Relaxed structures from a DFT study of interstitial W at the 90° Shockley partial in Si (Fd-3m)

They can include metastable forms and reference structures, such as a clean host or a free molecule. Learned potentials proposed many of the starting structures, and made any amorphous part.

The defect in the dipole's cell (Si576W, charge -2, net moment 0.1 μB), relaxed in r2SCAN:
577
Lattice="18.8602 -18.9094 0.0129 21.0645 18.9094 -0.0214 0 0 15.3992" pbc="T T T"
Si 19.642 -16.149 0.028
Si 21.828 -15.345 0.026
Si 15.052 -13.018 0.012
Si 21.733 -12.989 0.016
Si 17.275 -12.213 0.016
Si 23.916 -12.159 0.013
Si 10.537 -9.894 0.01
Si 17.248 -9.849 0.012
Si 23.887 -9.819 0.007
Si 19.474 -9.056 0.01
Si 19.507 -6.697 0.009
Si 8.26 -5.885 0.01
Si 15.057 -5.91 0.005
Si 21.733 -5.898 0.005
Si 28.313 -5.947 0.018
Si 34.84 -3.66 0.024
Si 28.34 -3.614 0.024
Si 8.19 -3.511 0.001
Si 15.161 -3.544 0.004
Si 21.837 -3.542 0.004
Si 3.687 -2.753 0.026
Si 17.43 -2.764 0.003
Si 24.068 -2.743 -0.003
Si 17.732 -0.416 0.011
Si 36.773 -0.41 0.01
Si 19.962 0.399 -0.006
Si 34.569 0.352 0.013
Si 20.252 2.747 0.005
Si 33.982 2.664 0.01
Si 7.34 2.794 0.004
Si 13.745 2.888 0.016
Si 29.246 3.438 0.02
Si 36.193 3.529 0
Si 15.955 3.596 0.005
Si 22.493 3.553 0.003
Si 29.325 5.829 0.005
Si 16.017 5.931 0.007
Si 22.611 5.909 0.002
Si 31.583 6.607 -0.009
Si 18.227 6.706 0.002
Si 24.85 6.692 0.003
Si 18.25 9.052 0.007
Si 24.888 9.056 0.002
Si 13.852 9.816 0.022
Si 20.457 9.849 0
Si 27.122 9.837 0.008
Si 20.426 12.204 0.003
Si 27.102 12.21 0.001
Si 16.043 12.922 0.006
Si 22.634 12.997 0
Si 22.544 15.355 0.003
Si 18.128 16.133 0.009
Si 3.376 -0.392 0.098
Si 1.122 0.403 0.06
Si 7.635 0.43 0.076
Si 13.844 12.15 0.066
Si 30.54 -2.933 0.167
Si 13.349 0.605 0.263
Si 31.333 -0.688 0.641
Si 11.137 0.615 1.258
Si 11.72 -3.435 1.806
Si 33.422 -0.604 1.798
Si 10.577 2.867 1.76
Si 16.31 -16.157 1.943
Si 18.512 -15.349 1.948
Si 18.412 -12.993 1.939
Si 25.022 -12.953 1.924
Si 13.881 -12.273 1.936
Si 20.619 -12.199 1.938
Si 13.88 -9.88 1.928
Si 20.586 -9.843 1.933
Si 27.182 -9.81 1.904
Si 9.425 -9.055 1.936
Si 16.119 -9.074 1.939
Si 29.402 -9.086 1.923
Si 22.794 -9.039 1.933
Si 29.4 -6.765 1.928
Si 16.156 -6.698 1.94
Si 22.821 -6.688 1.931
Si 9.434 -6.649 1.927
Si 18.4 -5.913 1.936
Si 25.035 -5.903 1.921
Si 11.682 -5.836 1.868
Si 18.506 -3.551 1.939
Si 25.118 -3.55 1.925
Si 20.752 -2.751 1.93
Si 27.333 -2.782 1.945
Si 14.053 -2.711 1.908
Si 20.997 -0.398 1.933
Si 27.586 -0.426 1.853
Si 23.24 0.41 1.903
Si 16.967 2.745 1.934
Si 4.078 2.764 1.941
Si 23.584 2.755 1.928
Si 32.713 3.355 1.924
Si 19.188 3.545 1.933
Si 25.862 3.527 1.936
Si 6.228 3.613 1.909
Si 12.712 3.727 1.92
Si 32.705 5.773 1.916
Si 19.296 5.899 1.93
Si 25.964 5.893 1.928
Si 12.733 6.035 1.928
Si 28.229 6.638 1.946
Si 14.951 6.729 1.931
Si 21.517 6.702 1.928
Si 8.34 6.775 1.862
Si 28.257 9.033 1.93
Si 14.957 9.056 1.943
Si 21.554 9.06 1.929
Si 17.158 9.835 1.936
Si 23.778 9.854 1.926
Si 17.128 12.173 1.944
Si 23.757 12.217 1.929
Si 19.316 12.987 1.931
Si 25.98 13.015 1.927
Si 19.225 15.337 1.933
Si 21.409 16.145 1.93
Si 31.597 -6.001 2.012
Si 4.839 -3.529 1.955
Si 33.787 -2.904 1.958
Si 7.064 -2.705 1.96
Si 14.53 -0.383 2.008
Si 4.495 0.419 2.018
Si 16.745 0.392 1.96
Si 37.753 0.399 1.956
Si 30.36 2.612 1.965
Si 21.115 18.505 1.951
Si 31.606 -3.673 2.077
Si 6.805 -0.337 2.115
Si 29.829 0.277 2.156
Si 11.239 -0.347 3.464
Si 9.469 3.687 3.696
Si 26.081 -9.063 3.837
Si 12.767 -9.044 3.845
Si 26.083 -6.735 3.845
Si 12.787 -6.645 3.824
Si 28.299 -6.033 3.847
Si 28.327 -3.726 3.845
Si 24.056 -2.75 3.847
Si 10.662 -2.654 3.754
Si 24.287 -0.396 3.823
Si 36.628 -0.416 3.836
Si 34.347 0.339 3.761
Si 26.516 0.365 3.771
Si 33.983 2.693 3.832
Si 13.685 2.778 3.827
Si 36.204 3.525 3.841
Si 22.618 5.913 3.85
Si 9.447 6.011 3.764
Si 31.597 6.62 3.847
Si 24.86 6.702 3.848
Si 11.641 6.773 3.849
Si 24.904 9.073 3.848
Si 27.144 9.868 3.847
Si 27.146 12.257 3.845
Si 19.639 -16.147 3.876
Si 21.826 -15.342 3.874
Si 15.056 -13.02 3.859
Si 21.727 -12.991 3.864
Si 17.278 -12.219 3.863
Si 23.919 -12.19 3.858
Si 10.54 -9.885 3.858
Si 17.252 -9.855 3.86
Si 23.882 -9.847 3.855
Si 19.476 -9.062 3.859
Si 19.509 -6.703 3.857
Si 15.045 -5.881 3.864
Si 21.732 -5.901 3.855
Si 8.324 -5.809 3.862
Si 34.831 -3.629 3.908
Si 15.122 -3.505 3.87
Si 21.833 -3.546 3.852
Si 8.316 -3.393 3.856
Si 3.662 -2.759 3.871
Si 17.41 -2.751 3.867
Si 3.345 -0.399 3.887
Si 17.704 -0.402 3.93
Si 1.112 0.405 3.879
Si 13.434 0.419 3.9
Si 19.961 0.397 3.888
Si 20.258 2.747 3.859
Si 26.969 2.699 3.861
Si 7.296 2.895 3.861
Si 29.31 3.407 3.922
Si 15.903 3.542 3.854
Si 22.499 3.553 3.852
Si 29.344 5.81 3.885
Si 15.995 5.892 3.853
Si 18.208 6.683 3.855
Si 18.239 9.033 3.858
Si 11.636 9.093 3.854
Si 13.857 9.809 3.872
Si 20.445 9.841 3.854
Si 13.844 12.131 3.897
Si 20.416 12.196 3.857
Si 16.027 12.943 3.875
Si 22.622 12.992 3.852
Si 22.527 15.347 3.854
Si 18.12 16.139 3.859
Si 30.472 -2.882 3.998
Si 7.717 0.607 4.128
Si 29.9 -0.621 4.387
Si 9.918 0.608 5.127
Si 27.72 -0.602 5.512
Si 10.448 2.854 5.628
Si 11.711 -3.444 5.739
Si 8.352 6.754 5.714
Si 16.291 -16.163 5.799
Si 18.499 -15.361 5.8
Si 18.404 -13.002 5.794
Si 25.018 -12.94 5.797
Si 13.929 -12.219 5.785
Si 20.613 -12.207 5.791
Si 20.579 -9.851 5.787
Si 13.905 -9.844 5.771
Si 27.188 -9.822 5.758
Si 9.425 -9.055 5.785
Si 16.139 -9.057 5.783
Si 22.787 -9.054 5.78
Si 29.395 -9.061 5.789
Si 9.433 -6.654 5.784
Si 16.172 -6.69 5.779
Si 22.809 -6.706 5.78
Si 29.392 -6.739 5.794
Si 31.601 -6.006 5.823
Si 18.414 -5.91 5.782
Si 25.02 -5.93 5.772
Si 11.678 -5.841 5.763
Si 18.522 -3.552 5.781
Si 25.087 -3.591 5.772
Si 4.824 -3.544 5.784
Si 27.302 -2.885 5.753
Si 33.701 -2.792 5.796
Si 7.036 -2.709 5.774
Si 14.014 -2.704 5.82
Si 20.767 -2.749 5.78
Si 21.058 -0.402 5.79
Si 33.437 -0.424 5.756
Si 4.338 0.413 5.83
Si 23.295 0.409 5.772
Si 37.701 0.39 5.772
Si 16.95 2.74 5.784
Si 30.616 2.674 5.831
Si 4.077 2.776 5.788
Si 23.591 2.757 5.774
Si 19.178 3.537 5.778
Si 25.862 3.53 5.768
Si 32.847 3.493 5.783
Si 6.233 3.634 5.803
Si 12.66 3.583 5.755
Si 12.701 5.93 5.762
Si 19.292 5.894 5.778
Si 25.965 5.897 5.77
Si 32.772 5.867 5.771
Si 14.919 6.68 5.777
Si 21.514 6.697 5.773
Si 28.22 6.667 5.779
Si 14.943 9.015 5.786
Si 21.553 9.055 5.775
Si 28.253 9.051 5.772
Si 17.145 9.814 5.783
Si 23.775 9.848 5.771
Si 17.123 12.157 5.789
Si 23.752 12.209 5.772
Si 19.308 12.989 5.781
Si 25.972 13.004 5.766
Si 19.223 15.345 5.786
Si 21.41 16.149 5.782
Si 21.11 18.512 5.781
Si 31.574 -3.684 5.882
Si 6.542 -0.372 5.886
Si 14.261 -0.343 5.95
Si 16.578 0.4 5.852
Si 31.212 0.358 6.005
Si 9.821 -0.373 7.312
Si 26.781 0.337 7.546
Si 10.414 -2.684 7.598
Si 24.451 -0.395 7.639
Si 9.464 3.679 7.588
Si 9.438 6.003 7.641
Si 19.638 -16.149 7.728
Si 21.825 -15.345 7.725
Si 15.057 -13.013 7.718
Si 21.732 -12.988 7.717
Si 17.279 -12.211 7.72
Si 23.916 -12.157 7.714
Si 10.543 -9.874 7.713
Si 17.252 -9.845 7.714
Si 23.89 -9.816 7.708
Si 12.777 -9.062 7.698
Si 19.478 -9.054 7.713
Si 26.096 -9.033 7.684
Si 12.809 -6.677 7.676
Si 19.512 -6.693 7.712
Si 26.115 -6.694 7.697
Si 8.262 -5.885 7.709
Si 15.062 -5.904 7.706
Si 21.74 -5.895 7.708
Si 28.327 -5.934 7.715
Si 28.379 -3.595 7.712
Si 34.805 -3.61 7.706
Si 8.192 -3.511 7.701
Si 15.164 -3.539 7.706
Si 21.847 -3.536 7.707
Si 3.686 -2.753 7.726
Si 17.434 -2.761 7.707
Si 24.082 -2.738 7.696
Si 17.739 -0.414 7.713
Si 36.675 -0.408 7.719
Si 34.425 0.33 7.735
Si 1.118 0.402 7.743
Si 19.974 0.397 7.696
Si 20.253 2.745 7.701
Si 27.012 2.702 7.653
Si 33.992 2.681 7.72
Si 7.339 2.794 7.704
Si 13.743 2.888 7.717
Si 29.32 3.447 7.691
Si 36.204 3.529 7.713
Si 15.952 3.595 7.706
Si 22.494 3.551 7.694
Si 29.349 5.84 7.689
Si 16.016 5.929 7.705
Si 22.611 5.908 7.697
Si 31.602 6.634 7.695
Si 11.642 6.746 7.683
Si 18.225 6.705 7.703
Si 24.85 6.693 7.691
Si 18.25 9.049 7.706
Si 11.637 9.071 7.69
Si 24.888 9.057 7.695
Si 13.856 9.801 7.705
Si 27.121 9.846 7.694
Si 20.455 9.852 7.7
Si 13.841 12.125 7.717
Si 20.425 12.206 7.702
Si 27.102 12.216 7.693
Si 16.018 12.956 7.699
Si 22.633 13 7.7
Si 22.542 15.357 7.704
Si 18.107 16.141 7.706
Si 30.587 -2.866 7.835
Si 3.374 -0.392 7.788
Si 7.639 0.43 7.775
Si 13.346 0.605 7.964
Si 31.073 -0.589 8.135
Si 11.136 0.615 8.96
Si 11.721 -3.433 9.507
Si 10.576 2.867 9.46
Si 18.414 -12.992 9.644
Si 25.02 -12.953 9.625
Si 13.884 -12.268 9.642
Si 20.621 -12.195 9.64
Si 13.884 -9.876 9.631
Si 20.591 -9.839 9.635
Si 27.179 -9.811 9.607
Si 16.122 -9.071 9.641
Si 29.393 -9.081 9.628
Si 9.426 -9.048 9.639
Si 22.799 -9.032 9.635
Si 29.389 -6.758 9.635
Si 16.16 -6.695 9.642
Si 22.831 -6.681 9.633
Si 9.434 -6.644 9.63
Si 18.405 -5.91 9.638
Si 25.047 -5.89 9.624
Si 11.683 -5.833 9.57
Si 18.514 -3.547 9.641
Si 25.139 -3.536 9.625
Si 33.737 -2.864 9.648
Si 27.359 -2.766 9.635
Si 14.053 -2.709 9.61
Si 20.764 -2.747 9.631
Si 33.173 -0.58 9.567
Si 21.045 -0.397 9.615
Si 27.623 -0.416 9.604
Si 23.314 0.401 9.566
Si 37.752 0.4 9.622
Si 16.968 2.747 9.635
Si 4.076 2.764 9.639
Si 23.599 2.751 9.605
Si 32.719 3.372 9.629
Si 19.19 3.544 9.63
Si 25.876 3.516 9.582
Si 6.227 3.613 9.609
Si 12.711 3.726 9.621
Si 32.709 5.786 9.623
Si 19.297 5.897 9.627
Si 25.97 5.889 9.602
Si 12.733 6.034 9.627
Si 14.952 6.726 9.629
Si 21.518 6.701 9.623
Si 28.222 6.67 9.61
Si 8.337 6.774 9.563
Si 14.959 9.051 9.632
Si 21.555 9.06 9.625
Si 28.253 9.054 9.613
Si 17.156 9.843 9.627
Si 23.779 9.853 9.622
Si 17.122 12.185 9.626
Si 23.757 12.216 9.625
Si 19.312 12.991 9.626
Si 25.981 13.013 9.624
Si 19.211 15.341 9.631
Si 21.4 16.145 9.626
Si 21.114 18.506 9.627
Si 16.312 -16.157 9.653
Si 18.513 -15.348 9.653
Si 31.604 -6.069 9.666
Si 31.615 -3.768 9.732
Si 4.84 -3.53 9.652
Si 7.064 -2.705 9.659
Si 14.53 -0.382 9.707
Si 4.494 0.419 9.71
Si 16.744 0.394 9.659
Si 30.364 2.685 9.671
Si 6.804 -0.337 9.812
Si 29.822 0.377 9.83
Si 11.237 -0.346 11.165
Si 31.292 -0.593 11.354
Si 34.443 0.315 11.421
Si 9.468 3.685 11.396
Si 12.764 -9.046 11.547
Si 26.095 -9.034 11.538
Si 26.114 -6.696 11.55
Si 12.787 -6.646 11.526
Si 10.661 -2.654 11.455
Si 24.075 -2.738 11.548
Si 24.304 -0.386 11.527
Si 36.697 -0.402 11.534
Si 26.527 0.412 11.492
Si 33.971 2.647 11.534
Si 26.936 2.749 11.54
Si 13.687 2.778 11.527
Si 22.508 3.548 11.536
Si 22.622 5.91 11.542
Si 9.447 6.01 11.463
Si 31.587 6.619 11.549
Si 24.863 6.696 11.532
Si 11.641 6.772 11.549
Si 18.239 9.035 11.549
Si 24.905 9.069 11.54
Si 27.144 9.867 11.544
Si 27.145 12.257 11.544
Si 22.622 12.99 11.549
Si 22.525 15.346 11.549
Si 19.646 -16.143 11.577
Si 21.832 -15.336 11.575
Si 15.049 -13.034 11.564
Si 21.734 -12.983 11.565
Si 17.273 -12.223 11.567
Si 23.926 -12.177 11.559
Si 10.54 -9.886 11.563
Si 17.251 -9.859 11.561
Si 23.895 -9.829 11.556
Si 19.476 -9.061 11.56
Si 19.513 -6.701 11.558
Si 15.044 -5.882 11.564
Si 21.737 -5.895 11.556
Si 28.324 -5.945 11.553
Si 8.322 -5.808 11.564
Si 28.375 -3.609 11.563
Si 34.808 -3.613 11.585
Si 15.122 -3.505 11.57
Si 21.847 -3.54 11.554
Si 8.315 -3.392 11.557
Si 30.561 -2.856 11.61
Si 3.661 -2.762 11.569
Si 17.411 -2.75 11.565
Si 3.346 -0.401 11.578
Si 17.715 -0.403 11.619
Si 1.116 0.407 11.561
Si 13.434 0.419 11.6
Si 19.976 0.396 11.567
Si 20.265 2.746 11.551
Si 7.295 2.895 11.56
Si 15.904 3.546 11.555
Si 29.231 3.524 11.566
Si 36.187 3.51 11.551
Si 15.995 5.898 11.556
Si 29.315 5.886 11.554
Si 18.209 6.685 11.55
Si 11.636 9.093 11.551
Si 13.863 9.794 11.566
Si 20.446 9.84 11.551
Si 13.863 12.113 11.562
Si 20.416 12.196 11.551
Si 16.034 12.956 11.56
Si 18.112 16.146 11.558
Si 7.713 0.605 11.827
Si 9.915 0.608 12.827
Si 29.84 0.356 13.34
Si 10.447 2.854 13.328
Si 11.71 -3.444 13.439
Si 27.604 -0.398 13.391
Si 8.352 6.752 13.412
Si 16.3 -16.161 13.497
Si 18.506 -15.355 13.501
Si 18.411 -12.996 13.493
Si 25.019 -12.94 13.496
Si 13.881 -12.276 13.482
Si 20.62 -12.198 13.49
Si 13.881 -9.883 13.469
Si 20.588 -9.84 13.486
Si 27.186 -9.824 13.455
Si 9.422 -9.056 13.486
Si 16.12 -9.079 13.482
Si 29.392 -9.064 13.484
Si 22.797 -9.035 13.479
Si 9.431 -6.655 13.485
Si 16.161 -6.707 13.478
Si 22.829 -6.681 13.479
Si 29.371 -6.739 13.49
Si 31.609 -6.109 13.515
Si 18.405 -5.919 13.48
Si 25.044 -5.886 13.472
Si 11.676 -5.842 13.463
Si 18.517 -3.559 13.477
Si 4.823 -3.547 13.484
Si 25.141 -3.533 13.474
Si 20.763 -2.752 13.476
Si 27.361 -2.754 13.479
Si 33.766 -2.816 13.532
Si 7.033 -2.709 13.473
Si 14.014 -2.704 13.518
Si 21.04 -0.402 13.483
Si 33.597 -0.444 13.46
Si 4.329 0.411 13.529
Si 16.584 0.4 13.544
Si 23.265 0.414 13.462
Si 37.768 0.4 13.464
Si 16.956 2.741 13.482
Si 30.362 2.661 13.464
Si 4.078 2.776 13.487
Si 23.575 2.762 13.473
Si 32.731 3.337 13.469
Si 19.186 3.538 13.473
Si 25.837 3.549 13.467
Si 6.234 3.634 13.503
Si 12.661 3.582 13.454
Si 32.71 5.763 13.468
Si 12.703 5.928 13.46
Si 19.295 5.896 13.475
Si 25.953 5.91 13.47
Si 14.918 6.688 13.482
Si 21.52 6.693 13.47
Si 28.208 6.677 13.486
Si 14.942 9.028 13.495
Si 21.555 9.052 13.473
Si 28.247 9.057 13.478
Si 17.149 9.813 13.476
Si 23.778 9.841 13.469
Si 17.128 12.154 13.475
Si 23.751 12.205 13.47
Si 19.313 12.986 13.478
Si 25.973 12.999 13.469
Si 19.225 15.342 13.478
Si 21.413 16.147 13.478
Si 21.152 18.515 13.481
Si 31.62 -3.815 13.585
Si 6.536 -0.372 13.586
Si 14.265 -0.343 13.646
W 31.422 -1.388 13.682
Si 9.818 -0.374 15.012
Si 10.413 -2.684 15.297
Si 26.568 0.399 15.332
Si 9.465 3.679 15.287
Si 9.439 6.003 15.339
Si 12.768 -9.074 15.394
Si 26.092 -9.04 15.381
Si 12.805 -6.686 15.373
Si 26.106 -6.704 15.393
Si 24.322 -0.392 15.381
Si 26.935 2.736 15.389
Si 11.644 6.744 15.379
Si 11.64 9.069 15.385
